Relaxed surfaces of Er3RhB4 (P-6m2)

Miller indices refer to the conventional cell with roughly a = 3.3 Å, c = 11.6 Å. A slab's termination, or an adsorbate's site, needn't be the most stable one. Unless it was free, the lattice is the bulk crystal's, which may come from another functional.

A (0001) slab with Er beyond the crystal's formula (B4Er4Rh), relaxed in r2SCAN:
9
Lattice="3.2697 0 0 -1.6348 2.8316 0 0 0 27.0461" pbc="T T F"
Er 0 0 7.672
B 1.635 0.944 9.513
B 0 1.888 9.514
Er 0 0 11.453
Rh 0 1.888 13.523
Er 0 0 15.593
B 1.635 0.944 17.533
B 0 1.888 17.533
Er 0 0 19.374
